Relaxed structures: P42/mnm TaO2(100) on Fd-3m MgAl2O4(111)

4 cells of TaO2(100) on 2 of MgAl2O4(111), with [01-1] along [1-10]; the film is strained by −0.1% and −0.2% in the plane and +0.3% along its normal. The learned potential PET-MAD placed the film on the substrate, for up to three pairs of terminations. DFT then relaxed up to 6 Å on each side of the interface, with the rest of the substrate held and the rest of the film rigid, and the same atoms of each slab alone.

The interface (32 Al, 16 Mg, 104 O and 20 Ta atoms), relaxed in r2SCAN+rVV10:
172
Lattice="-2.8502 4.9368 0 -8.5507 -4.9368 0 0 0 44.8" pbc="T T F"
Al -5.713 3.282 6.767
Mg -5.799 -3.348 7.146
Mg -2.748 1.707 7.221
O -2.879 -0.136 7.549
O -4.177 -2.411 7.568
O -4.407 2.514 7.555
O -7.181 -2.414 7.847
O -9.865 -2.407 7.892
O -8.531 -0.075 7.85
O -5.688 0.008 7.883
O -2.866 4.926 7.876
Al -8.509 -3.26 8.747
Al -9.927 -0.804 8.747
Al -7.168 -0.848 8.717
Al -4.369 -0.79 8.854
Al -1.313 -0.759 8.88
Al -5.72 1.55 8.856
O -2.849 -1.643 9.642
O -8.523 -1.63 9.826
O -4.382 0.762 9.926
O -7.317 -4.224 9.975
O -5.647 -1.461 9.987
O -1.308 0.702 9.981
O -6.938 0.78 9.989
O -2.896 3.453 9.982
Mg -5.743 -3.316 10.556
Mg -2.808 1.669 10.605
Al -8.542 -4.932 11.157
Al -5.72 -0.011 11.178
Mg -8.552 -1.647 11.718
Mg -2.849 -1.645 11.67
O -8.551 -3.468 12.399
O -10.129 -0.734 12.399
O -6.972 -0.734 12.399
O -4.429 -0.734 12.399
O -1.272 -0.734 12.399
O -5.7 1.469 12.399
O -5.7 -3.291 12.524
O -2.85 1.646 12.524
Al -7.126 -4.114 13.5
Al -5.7 -1.646 13.5
Al -7.126 0.823 13.5
Al -4.275 0.823 13.5
Al -1.425 0.823 13.5
Al -2.85 3.291 13.5
O -5.7 0 14.476
O 0 0 14.476
O -6.972 -2.557 14.601
O -4.429 -2.557 14.601
O -8.551 0.177 14.601
O -2.85 0.177 14.601
O -4.122 2.38 14.601
O -1.578 2.38 14.601
Mg -8.551 -1.646 15.246
Mg -2.85 -1.646 15.246
Al -5.7 -3.291 15.828
Al -2.85 1.646 15.828
Mg -5.7 0 16.409
Mg 0 0 16.409
O -6.972 -4.026 17.054
O -5.701 -1.823 17.054
O -7.279 0.911 17.054
O -4.122 0.911 17.054
O -1.578 0.911 17.054
O -2.85 3.114 17.054
O -8.551 -1.646 17.179
O -2.85 -1.646 17.179
Al -7.126 -2.468 18.155
Al -4.275 -2.468 18.155
Al -8.551 0 18.155
Al -2.85 0 18.155
Al -4.275 2.468 18.155
Al -1.425 2.468 18.155
O -5.7 -3.291 19.131
O -2.85 1.646 19.131
O -8.551 -3.114 19.256
O -9.823 -0.911 19.256
O -7.279 -0.911 19.256
O -4.122 -0.911 19.256
O -1.578 -0.911 19.256
O -5.7 1.822 19.256
Mg -5.696 -0.003 19.937
Mg -0.004 0.003 19.912
Al -8.543 -1.622 20.466
Al -5.7 3.268 20.455
Mg -8.504 1.621 21.044
Mg -2.757 1.598 21.073
O -7.188 -2.33 21.64
O -4.418 2.45 21.616
O -9.757 -2.38 21.721
O -8.513 -0.181 21.713
O -2.809 -0.222 21.742
O -6.953 2.53 21.745
O -5.676 -0.013 21.923
O -0.145 0.077 21.877
Al -8.352 -3.23 22.722
Al -4.2 3.893 22.713
Al -7.132 -0.836 22.813
Al -5.665 1.641 22.815
Al -9.939 -0.875 22.947
Al -4.161 -0.859 22.87
O -10.077 0.756 23.729
O -2.844 3.359 23.74
O -8.468 -1.7 23.799
O -5.585 3.238 23.785
O -5.603 -1.492 23.982
O -6.972 0.724 24.042
O -4.367 0.704 23.985
Mg -5.782 -3.329 24.492
Al -5.667 -0.01 25.021
Mg -3.291 2.022 24.96
O -1.727 0.954 25.548
O -7.503 -3.846 26.377
O -6.527 -1.016 26.392
O -5.262 1.159 26.476
O -3.621 3.326 26.48
Ta -0.695 0.246 26.808
Ta -7.565 -2.276 27.396
O -7.187 2.406 27.466
Ta -5.203 2.802 27.714
Ta -6.552 0.524 27.882
O -9.337 -2.879 28.039
O -8.248 -0.544 28.137
O -2.226 -0.146 28.073
O -10.858 -0.404 28.708
O -3.748 2.061 28.846
O -6.58 -2.797 28.874
O -5.196 -0.366 28.93
Ta -4.647 -2.312 29.584
Ta -1.962 2.784 29.6
Ta -9.123 0.236 29.714
Ta -3.365 0.164 29.674
O -8.869 -1.561 30.719
O -1.737 0.921 30.707
O -3.17 -1.467 30.882
O -7.49 0.912 30.873
O -7.444 -4.02 31.182
O -5.977 -1.579 31.237
O -4.557 0.918 31.201
O -3.105 3.372 31.167
Ta -7.65 -2.246 32.169
Ta -6.225 0.223 32.169
Ta -0.525 0.222 32.169
Ta -4.8 2.691 32.169
O -9.319 -2.925 33.212
O -7.894 -0.457 33.212
O -2.193 -0.457 33.212
O -6.469 2.012 33.212
O -6.501 -2.905 33.67
O -10.777 -0.436 33.67
O -5.076 -0.436 33.67
O -3.651 2.032 33.67
Ta -4.782 -2.255 34.639
Ta -9.058 0.213 34.639
Ta -3.357 0.213 34.639
Ta -1.932 2.682 34.639
O -8.75 -1.606 35.661
O -3.049 -1.606 35.661
O -7.325 0.862 35.661
O -1.624 0.862 35.661
O -7.205 -4.151 36.33
O -5.78 -1.683 36.33
O -4.355 0.785 36.33
O -2.93 3.254 36.33
Ta -7.605 -2.278 37.019
Ta -6.18 0.191 37.019
Ta -0.479 0.191 37.019
Ta -4.755 2.659 37.019
O -8.699 -3.29 38.255
O -7.274 -0.822 38.255
O -1.573 -0.822 38.255
O -5.848 1.647 38.255

The strained slab of P42/mnm TaO2(100) alone (40 O and 20 Ta atoms), relaxed in r2SCAN+rVV10:
60
Lattice="-2.8502 4.9368 0 -8.5507 -4.9368 0 0 0 25.6" pbc="T T F"
O -5.009 1.357 6.667
O -3.585 3.653 6.715
O -7.689 -3.748 6.901
O -6.198 -1.321 6.96
Ta -0.44 0.135 7.905
Ta -6.023 0.392 7.926
Ta -7.416 -2.26 8.038
Ta -4.617 2.66 8.154
O -7.86 -0.372 8.633
O -9.265 -2.867 8.675
O -6.534 2.132 8.736
O -2.178 -0.329 8.764
O -10.658 -0.44 9.255
O -4.953 -0.368 9.32
O -6.339 -2.913 9.411
O -3.404 1.999 9.395
Ta -4.595 -2.145 10.422
Ta -8.938 0.118 10.37
Ta -3.254 0.12 10.431
Ta -1.671 2.788 10.383
O -7.189 0.885 11.312
O -1.497 0.892 11.334
O -8.53 -1.604 11.372
O -2.876 -1.633 11.385
O -7.203 -4.065 11.846
O -2.925 3.368 11.825
O -5.774 -1.609 11.881
O -4.326 0.913 11.859
Ta -7.452 -2.258 12.861
Ta -6.027 0.211 12.861
Ta -0.326 0.211 12.861
Ta -4.602 2.679 12.861
O -9.12 -2.937 13.904
O -7.695 -0.469 13.904
O -1.995 -0.468 13.904
O -6.27 2 13.904
O -6.303 -2.916 14.363
O -10.578 -0.448 14.363
O -4.878 -0.448 14.363
O -3.453 2.021 14.363
Ta -4.584 -2.267 15.331
Ta -8.859 0.201 15.331
Ta -3.159 0.201 15.331
Ta -1.734 2.67 15.331
O -8.552 -1.618 16.353
O -2.851 -1.618 16.353
O -7.127 0.851 16.353
O -1.426 0.851 16.353
O -5.582 -1.695 17.023
O -9.857 0.774 17.023
O -4.157 0.774 17.023
O -2.732 3.242 17.023
Ta -7.407 -2.29 17.711
Ta -5.981 0.179 17.711
Ta -0.281 0.179 17.711
Ta -4.556 2.647 17.711
O -8.5 -3.302 18.947
O -7.075 -0.834 18.947
O -5.65 1.635 18.947
O -4.225 4.103 18.947
